Relaxed surfaces of Cs2NaYF6 (Fm-3m)

Miller indices refer to the conventional cell with roughly a = 9.1 Å. A slab's termination, or an adsorbate's site, needn't be the most stable one. Unless it was free, the lattice is the bulk crystal's, which may come from another functional.

A (100) slab (6 Cs, 18 F, 3 Na and 3 Y atoms), relaxed in r2SCAN:
30
Lattice="6.382 0 0 0 6.382 0 0 0 29.9184" pbc="T T F"
F 3.191 3.191 8.201
Cs 3.191 0 8.293
Y 3.191 3.191 10.329
F 1.7 1.574 10.391
F 4.682 1.574 10.391
F 1.7 4.808 10.391
F 4.682 4.808 10.391
Na 0 0 10.601
F 3.191 3.191 12.536
Cs 0 3.191 12.628
Cs 3.191 0 12.699
F 0 0 12.792
Y 0 0 14.959
F 1.534 1.544 14.959
F 4.848 1.544 14.959
Na 3.191 3.191 14.959
F 1.534 4.839 14.959
F 4.848 4.839 14.959
F 0 0 17.126
Cs 3.191 0 17.219
Cs 0 3.191 17.291
F 3.191 3.191 17.383
Na 0 0 19.318
F 1.7 1.574 19.527
F 4.682 1.574 19.527
F 1.7 4.808 19.527
F 4.682 4.808 19.527
Y 3.191 3.191 19.589
Cs 3.191 0 21.626
F 3.191 3.191 21.718

A (100) slab (6 Cs, 18 F, 3 Na and 3 Y atoms), relaxed in r2SCAN with the first 10 atoms held:
30
Lattice="6.382 0 0 0 6.382 0 0 0 27.7419" pbc="T T F"
Y 0 0 12.703
F 1.539 1.539 12.703
F 4.843 1.539 12.703
Na 3.191 3.191 12.703
F 1.539 4.843 12.703
F 4.843 4.843 12.703
F 0 0 14.879
Cs 3.191 0 14.959
Cs 0 3.191 14.959
F 3.191 3.191 15.039
F 1.674 1.674 8.206
F 4.708 1.674 8.206
F 1.674 4.708 8.206
F 4.708 4.708 8.206
Na 0 0 8.253
Y 3.191 3.191 8.269
Cs 3.191 0 10.403
Cs 0 3.191 10.403
F 3.191 3.191 10.372
F 0 0 10.525
F 1.656 1.656 17.232
F 4.726 1.656 17.232
Y 3.191 3.191 17.212
F 1.656 4.726 17.232
F 4.726 4.726 17.232
Na 0 0 17.31
Cs 3.191 0 19.44
Cs 0 3.191 19.44
F 3.191 3.191 19.386
F 0 0 19.558

A (110) slab (8 Cs, 24 F, 4 Na and 4 Y atoms), relaxed in r2SCAN:
40
Lattice="6.382 0 0 0 9.0256 0 0 0 29.0311" pbc="T T F"
F 1.53 0 8.386
F 4.852 0 8.386
Y 3.191 0 9.667
Cs 0 2.1 9.669
Cs 0 6.926 9.669
F 3.191 2.231 9.791
F 3.191 6.795 9.791
Na 3.191 4.513 9.991
F 1.685 0 11.318
F 4.697 0 11.318
F 1.48 4.513 11.3
F 4.902 4.513 11.3
Na 0 0 12.929
Cs 3.191 2.194 12.924
F 0 2.339 12.901
Y 0 4.513 12.893
F 0 6.686 12.901
Cs 3.191 6.832 12.924
F 1.555 4.513 14.409
F 4.827 4.513 14.409
F 1.636 0 14.622
F 4.746 0 14.622
Y 3.191 0 16.138
F 3.191 2.173 16.13
Cs 0 2.319 16.107
Na 3.191 4.513 16.102
Cs 0 6.707 16.107
F 3.191 6.852 16.13
F 1.711 0 17.731
F 4.671 0 17.731
F 1.506 4.513 17.713
F 4.876 4.513 17.713
Na 0 0 19.04
F 0 2.282 19.24
F 0 6.743 19.24
Cs 3.191 2.413 19.362
Y 0 4.513 19.364
Cs 3.191 6.613 19.362
F 1.661 4.513 20.645
F 4.722 4.513 20.645

A (111) slab (12 Cs, 36 F, 6 Na and 6 Y atoms), relaxed in r2SCAN:
60
Lattice="6.382 0 0 0 11.054 0 0 0 32.0128" pbc="T T F"
Na 0 11.03 8.58
F 1.67 0.902 9.432
F 4.712 0.902 9.432
Cs 0 3.894 9.488
F 0 9.165 9.548
F 3.191 3.597 9.561
Cs 3.191 9 9.612
F 1.537 6.522 9.661
F 4.846 6.522 9.661
Y 3.191 1.826 10.703
Y 0 7.385 10.84
F 3.191 0.032 11.974
F 1.628 2.674 11.979
F 4.754 2.674 11.979
Cs 3.191 5.488 12.01
F 0 5.594 12.088
F 1.541 8.322 12.087
F 4.841 8.322 12.087
Cs 0 0.014 12.178
Na 0 3.677 13.386
Na 3.191 9.218 13.428
F 0 1.774 14.741
Cs 3.191 1.853 14.663
F 1.654 4.628 14.749
F 4.728 4.628 14.749
Cs 0 7.358 14.717
F 3.191 7.313 14.767
F 1.542 10.176 14.754
F 4.84 10.176 14.754
Y 0 0 16.006
Y 3.191 5.527 16.006
F 3.191 3.741 17.246
F 1.542 0.878 17.259
F 4.84 0.878 17.259
Cs 0 3.696 17.296
F 1.654 6.426 17.264
F 4.728 6.426 17.264
F 0 9.281 17.271
Cs 3.191 9.201 17.35
Na 3.191 1.837 18.585
Na 0 7.377 18.627
Cs 0 11.04 19.835
F 1.541 2.732 19.926
F 4.841 2.732 19.926
F 0 5.46 19.924
Cs 3.191 5.566 20.003
F 1.628 8.38 20.034
F 4.754 8.38 20.034
F 3.191 11.022 20.038
Y 0 3.669 21.173
Y 3.191 9.228 21.31
Cs 3.191 2.054 22.4
F 1.537 4.532 22.352
F 4.846 4.532 22.352
F 0 1.889 22.465
Cs 0 7.16 22.525
F 3.191 7.457 22.451
F 1.67 10.152 22.581
F 4.712 10.152 22.581
Na 0 0.024 23.433

A (210) slab (12 Cs, 36 F, 6 Na and 6 Y atoms), relaxed in r2SCAN with the first 30 atoms held:
60
Lattice="9.0256 0 0 -4.5128 10.0909 0 0 0 29.3909" pbc="T T F"
F 4.513 0.071 12.226
Cs -2.256 5.045 12.191
Cs 2.256 5.045 12.191
F 4.513 10.019 12.155
F 4.513 7.099 13.128
Na 0 2.018 13.2
F 2.336 2.018 13.2
Y 4.513 2.018 13.2
F 6.689 2.018 13.2
F 0 7.028 13.271
F 4.513 3.965 14.173
F 0 4.108 14.245
Cs -2.256 9.082 14.209
Cs 2.256 9.082 14.209
F 4.513 1.045 15.146
F -2.176 6.055 15.218
Y 0 6.055 15.218
F 2.176 6.055 15.218
Na 4.513 6.055 15.218
F 0 0.973 15.289
Cs 2.256 3.027 16.227
Cs 6.769 3.027 16.227
F 0 8.001 16.191
F 4.513 8.144 16.263
Y 0 0 17.236
F 2.176 0 17.236
Na 4.513 0 17.236
F 6.849 0 17.236
F 0 5.081 17.165
F 4.513 5.01 17.308
F 0 2.229 8.247
F 2.172 4.013 9.17
F 6.853 4.013 9.17
Y 0 4.06 9.245
Na 4.513 4.196 9.362
F 4.513 9.202 9.359
Cs 2.125 0.949 10.097
Cs 6.901 0.949 10.097
F 0 6.008 10.146
F 4.513 6.034 10.407
F 0 3.079 11.112
Y 4.513 8.055 11.141
F 4.513 2.88 11.178
Na 0 7.98 11.303
F -2.318 8.153 11.252
F 2.318 8.153 11.252
F 4.513 2.133 18.194
F 0 1.912 18.286
Cs -2.271 7.129 18.341
Cs 2.271 7.129 18.341
Na 0 3.938 19.008
F 2.285 3.987 19.237
F 6.741 3.987 19.237
F 4.513 9.227 19.2
Y 4.513 4.06 19.316
F 0 9.093 19.289
Cs 2.467 0.829 20.14
Cs 6.559 0.829 20.14
F 4.513 6.035 20.055
F 4.513 2.731 21.002
